Relaxed structures: amorphous Ta50Ti37Pb13 oxide

A learned potential made each cell by melting and quenching, and DFT then relaxed it at 0 K.

A cell of the glass, with its volume free (O68Pb4Ta16Ti12), relaxed in r2SCAN+rVV10:
100
Lattice="10.9723 0 0 0 10.9723 0 0 0 10.9723" pbc="T T T"
O 6.097 2.114 0.116
Ta 6.911 3.896 0.059
Ta 7.291 7.54 0.13
O 1.259 5.605 0.346
O 7.649 5.659 0.397
O 3.238 0.438 0.497
Ti 0.394 7.314 0.55
O 9.562 7.39 0.598
O 10.474 1.714 0.756
Ta 5.046 0.945 1.073
Pb 9.541 10.192 1.114
O 1.187 8.87 1.217
Ti 2.814 9.637 1.212
O 5.531 4.502 1.346
O 2.15 3.427 1.429
O 8.222 3.164 1.499
O 7.547 8.897 1.586
O 4.215 8.809 1.922
O 6.119 7.063 1.986
O 3.211 5.875 2.215
O 4.277 2.122 2.326
O 10.598 4.227 2.347
O 6.012 10.9 2.278
Ta 9.776 2.441 2.365
Ta 1.418 5.078 2.4
O 0.477 6.71 2.506
Ti 5.946 9.053 2.558
Ta 4.983 5.696 2.688
Pb 9.081 6.043 2.696
O 2.605 10.771 2.822
O 0.713 1.767 2.886
Ta 2.515 1.641 3.039
O 9.048 0.723 3.117
O 5.517 4.579 4.121
O 1.801 4.604 4.202
O 10.049 2.574 4.399
O 8.139 4.079 4.401
O 4.467 6.892 4.443
O 6.059 9.154 4.351
O 9.773 8.242 4.51
Pb 1.155 9.11 4.723
O 7.493 6.573 4.827
O 2.892 1.813 4.886
Ti 9.252 0.929 4.991
O 10.43 5.664 5.289
Ta 6.846 4.906 5.495
O 7.686 0.095 5.704
Ti 9.573 3.815 5.74
Ti 9.091 7.189 5.651
O 3.007 10.168 5.67
O 10.655 0.15 5.827
O 2.053 7.134 5.874
Ta 1.266 5.126 6.03
Ti 6.317 9.712 6.005
O 5.367 0.482 6.219
Ta 3.998 6.927 6.198
O 8.634 2.23 6.34
Ta 3.417 0.77 6.444
O 7.692 8.467 6.426
O 0.322 3.601 6.546
O 6.135 3.35 6.597
O 3.193 5.013 6.624
Ti 6.867 1.647 6.741
O 8.406 4.922 6.803
O 4.919 8.538 6.821
O 5.461 5.767 6.914
O 0.875 9.193 7.253
O 9.744 7.483 7.445
O 1.845 0.872 7.599
O 4.005 2.459 7.629
O 0.882 5.882 7.795
Ta 0.082 10.963 7.777
Ta 4.556 4.16 7.981
Ti 1.364 7.632 8.111
Ta 8.335 8.541 8.241
O 9.378 10.109 8.227
O 3.278 7.587 8.288
O 6.506 9.616 8.274
O 3.907 10.673 8.305
O 6.924 1.299 8.442
O 10.216 1.565 8.468
Pb 9.634 5.397 8.914
Ta 4.581 8.949 8.954
O 7.843 6.972 9.238
O 3.189 4.583 9.311
O 5.85 4.229 9.416
Ti 2.542 0.292 9.558
O 0.871 10.665 9.608
O 0.629 7.741 9.726
Ti 7.112 10.927 9.689
O 8.391 3.444 9.79
O 2.421 2.098 9.933
O 0.132 3.585 9.94
Ti 9.69 2.189 10.066
O 5.605 7.872 10.241
O 8.047 9.2 10.172
O 3.184 9.325 10.263
Ta 1.895 3.798 10.483
O 5.559 10.575 10.533
O 8.497 0.725 10.593

A cell of the glass, with its volume free (O68Pb4Ta16Ti12), relaxed in r2SCAN+rVV10:
100
Lattice="11.0383 0 0 0 11.0383 0 0 0 11.0383" pbc="T T T"
O 4.206 9.247 0.013
Ta 1.586 4.812 0.247
O 6.758 8.684 0.3
O 4.403 6.511 0.444
O 1.816 6.881 0.35
O 4.56 0.682 0.685
Pb 9.123 1.222 0.687
O 7.448 3.077 0.656
O 0.812 3.161 0.833
O 6.928 0.451 0.853
O 7.929 6.238 1.022
Ta 2.698 0.106 1.077
O 4.74 3.725 1.075
Ta 3.263 7.955 1.142
O 1.784 9.353 1.144
Ti 5.817 2.229 1.174
Ta 5.746 10.062 1.151
O 10.659 8.018 1.404
O 0.553 0.24 1.809
O 2.481 4.879 1.884
O 9.205 10.151 2.107
Ta 4.379 5.212 2.176
O 2.615 1.463 2.335
Ti 0.768 2.158 2.314
O 3.986 9.869 2.32
Ta 0.019 9.516 2.445
O 9.917 5.157 2.53
O 9.961 2.29 2.61
O 3.76 7.096 2.736
O 6.262 5.222 2.832
Ta 8.15 5.844 2.84
O 5.983 2.283 2.929
O 6.332 9.673 2.956
O 8.106 7.521 3.52
Ti 8.186 9.653 3.599
O 0.954 3.285 3.685
O 1.392 9.132 3.75
Ti 10.128 3.83 3.792
O 4.263 4.267 3.867
O 8.225 4.128 4.031
O 10.036 9.102 4.142
Ti 4.676 9.915 4.234
O 8.217 0.238 4.397
Ta 6.188 3.68 4.478
O 3.301 0.027 4.724
Pb 2.838 2.483 4.989
O 10.731 5.3 4.956
O 3.662 8.661 4.969
Ta 2.063 9.75 5.413
O 5.768 10.734 5.435
O 0.862 0.286 5.492
O 7.254 2.267 5.46
O 10.082 2.574 5.531
O 7.844 9.226 5.544
O 6.539 5.119 5.559
O 4.955 3.083 5.972
Pb 4.339 5.95 5.96
Ti 9.815 8.823 5.973
Ta 7.447 0.213 6.222
O 5.721 7.715 6.156
O 1.932 6.645 6.42
Ti 10.6 1.077 6.507
Ta 0.605 5.247 6.544
O 0.546 8.714 6.465
Ti 8.454 3.125 6.569
O 1.714 3.827 6.619
O 9.549 10.52 6.656
O 8.988 7.462 6.905
Ta 7.166 8.109 7.131
O 8.715 1.529 7.337
O 9.912 4.389 7.342
O 2.72 9.439 7.328
O 6.046 1.176 7.504
Ti 5.205 2.787 7.801
O 7.01 9.924 7.755
O 7.198 3.638 7.91
O 0.6 1.346 8.005
Ta 1.785 7.851 7.981
O 4.734 4.763 8.101
O 3.475 2.006 8.204
O 0.374 6.217 8.34
Pb 4.745 10.58 8.453
O 3.348 7.129 8.785
O 6.523 7.484 8.829
Ti 1.848 2.087 9.034
Ta 10.172 4.621 9.22
O 0.875 3.672 9.466
O 8.513 5.548 9.487
Ti 4.394 5.741 9.549
O 0.854 8.571 9.485
O 5.75 2.695 9.761
O 9.167 3.127 9.766
Ta 7.247 3.827 9.893
O 9.246 7.907 10.142
O 3.073 4.62 10.168
O 6.229 5.431 10.255
Ta 7.55 7.147 10.448
O 2.122 0.908 10.47
Ti 10.987 7.551 10.718
O 10.833 5.624 10.837

A cell of the glass, with its volume free (O68Pb4Ta16Ti12), relaxed in r2SCAN+rVV10:
100
Lattice="10.9614 0 0 0 10.9614 0 0 0 10.9614" pbc="T T T"
Ta 6.432 9.871 0.025
Ti 10.536 4.697 0.18
O 6.314 8.108 0.52
O 2.793 7.282 0.562
O 0.103 8.858 0.819
O 8.386 9.863 0.914
Pb 7.031 6.019 0.963
O 1.394 1.493 1.118
O 2.819 3.921 1.082
Ta 2.075 8.851 1.21
Ti 3.244 5.628 1.421
O 9.758 5.845 1.568
O 4.105 1.867 1.68
O 3.618 9.895 1.7
O 6.206 10.622 1.875
O 0.465 3.986 2.058
O 4.931 5.645 2.101
Pb 7.055 2.362 2.499
Ta 2.091 2.667 2.526
Ti 7.836 10.127 2.739
Ti 4.17 0.307 2.799
O 2.279 5.982 2.89
O 1.793 8.627 3.121
O 8.547 0.68 3.211
O 8.738 3.759 3.23
Ta 10.098 4.896 3.163
O 7.214 6.542 3.24
O 2.547 0.87 3.343
O 9.109 8.799 3.36
O 4.438 7.763 3.618
O 5.574 1.368 3.926
O 0.563 2.256 3.861
Ti 5.546 6.086 3.898
Pb 0.079 10.894 3.851
O 3.109 3.449 3.985
Ti 2.606 7.303 4.118
O 6.776 9.23 4.081
O 5.771 4.335 4.441
Ta 8.142 7.748 4.579
O 4.376 10.39 4.586
O 0.401 4.598 4.726
O 9.528 6.278 4.657
Ti 5.161 8.811 5.007
O 3.75 5.842 5.111
O 1.047 7.203 5.292
O 6.244 7.182 5.443
Ta 4.174 4.033 5.485
Ti 5.417 0.769 5.629
Ti 0.213 2.755 5.603
O 10.183 0.999 5.78
O 3.326 8.321 5.825
O 9.324 3.361 5.991
O 7.017 1.482 6.127
O 4.285 2.133 6.175
Ta 10.907 5.817 6.194
O 8.562 8.665 6.161
O 0.825 9.847 6.277
O 1.6 1.864 6.393
O 6.009 9.876 6.586
Ti 1.792 8.349 6.752
Ta 8.607 2.017 7.047
O 2.943 3.982 7.073
O 5.464 4.615 7.11
O 0.445 4.272 7.158
O 8.7 0.009 7.428
O 9.426 6.223 7.357
Ti 7.539 9.494 7.535
Ta 10.733 10.938 7.519
O 3.785 0.215 7.617
O 1.275 6.561 7.584
Ta 2.922 1.966 7.777
Pb 4.982 6.914 7.854
O 10.234 1.779 8.18
O 7.247 7.792 8.184
O 7.584 2.945 8.397
O 2.583 8.69 8.357
O 1.402 0.462 8.539
Ta 1.923 4.949 8.588
O 10.391 9.431 8.646
O 4.573 2.649 8.753
Ta 6.02 3.879 8.801
Ta 8.451 6.433 8.938
O 1.768 3.025 9.092
O 3.573 5.464 9.201
Ta 3.26 10.221 9.225
O 6.647 5.679 9.251
O 7.738 9.919 9.537
O 4.887 9.522 9.768
O 3.082 1.202 9.975
O 9.078 4.981 10.021
O 0.913 5.4 10.177
O 9.159 7.623 10.162
Ta 0.865 1.551 10.294
O 10.425 0.293 10.501
O 5.783 0.866 10.64
Ta 9.753 9.461 10.557
O 10.65 2.954 10.696
O 5.711 3.653 10.727
O 2.007 10.016 10.65
Ti 4.607 2.128 10.828

A cell of the glass, with its volume free (O68Pb4Ta16Ti12), relaxed in r2SCAN+rVV10:
100
Lattice="10.8941 0 0 0 10.8941 0 0 0 10.8941" pbc="T T T"
O 3.158 0.965 0.065
Ta 1.808 4.738 0.099
Pb 8.766 0.425 0.25
Ta 7.688 4.912 0.315
Ta 6.673 8.607 0.307
O 6.119 3.898 0.356
O 0.83 3.164 0.723
Ta 10.224 7.668 0.701
O 6.887 6.608 0.769
Ta 4.6 2.543 0.98
O 0.715 6.187 0.971
Ti 4.29 7.056 1.034
Ta 1.38 1.362 1.053
O 10.147 9.606 1.068
O 5.271 8.685 1.603
O 2.843 7.88 1.716
O 7.498 9.795 1.671
O 5.267 0.995 1.885
O 1.754 10.506 1.871
O 2.871 2.269 2.106
O 8.198 4.577 2.065
O 9.174 7.036 2.096
O 2.392 4.861 2.285
O 10.722 1.083 2.389
O 0.437 8.092 2.508
O 4.743 6.244 2.592
O 5.109 3.328 2.732
Ti 0.203 9.944 2.69
Ta 1.707 6.627 2.829
Pb 3.757 9.815 2.983
O 7.718 1.204 3.077
Ta 8.014 6.111 3.319
O 7.404 7.955 3.546
Ti 2.983 3.471 3.622
Ta 7.536 9.823 3.602
Ti 5.789 1.837 3.653
O 9.407 10.18 3.75
Ti 9.332 1.401 3.837
O 9.622 3.114 4.098
O 0.628 5.85 4.16
O 2.873 7.249 4.232
O 6.439 5.621 4.326
O 5.915 10.779 4.264
O 1.415 3.309 4.378
O 1.178 9.876 4.38
Ta 4.636 6.422 4.518
O 4.044 1.965 4.66
O 9.071 5.616 4.731
O 3.675 4.768 4.801
Ti 10.752 4.35 4.856
O 5.122 8.326 4.909
O 6.66 2.618 5.12
O 8.799 0.989 5.639
O 7.511 9.389 5.646
Ti 5.523 9.636 6.037
O 3.621 10.398 5.959
Ta 1.625 10.117 6.143
O 1.781 1.221 6.281
Ti 3.488 1.534 6.409
Pb 7.33 5.147 6.523
O 4.97 6.301 6.518
O 0.149 4.322 6.614
Ti 7.375 2.046 6.683
O 10.645 10.528 6.723
Pb 2.371 5.175 6.942
Ta 8.711 10.292 6.937
O 1.594 8.394 6.964
O 6.936 0.322 7.23
O 8.732 3.191 7.288
O 3.439 3.126 7.487
O 5.354 8.752 7.594
O 9.006 8.582 7.698
O 6.146 2.964 7.757
O 9.481 5.808 7.946
O 4.239 0.729 8.053
O 1.659 10.456 8.335
O 0.209 2.377 8.411
Ta 5.058 6.958 8.369
Ta 10.058 4.023 8.454
O 3.135 7.135 8.512
Ti 0.111 0.641 8.593
O 7.062 6.71 8.595
O 9.17 0.269 8.68
Ti 4.738 3.294 8.839
O 4.918 5.07 8.858
Ti 8.765 7.218 8.873
Ta 1.943 8.584 8.895
O 0.876 4.793 9.34
Ta 4.427 0.094 9.757
O 8.818 3.852 9.946
O 0.437 8.073 9.859
O 3.314 9.408 9.934
O 5.345 1.851 10.137
O 6.109 10.132 10.144
O 5.211 7.644 10.199
O 8.499 8.527 10.445
O 0.369 0.677 10.458
O 9.264 6.258 10.535
O 3.384 3.512 10.581
O 3.207 6.011 10.861
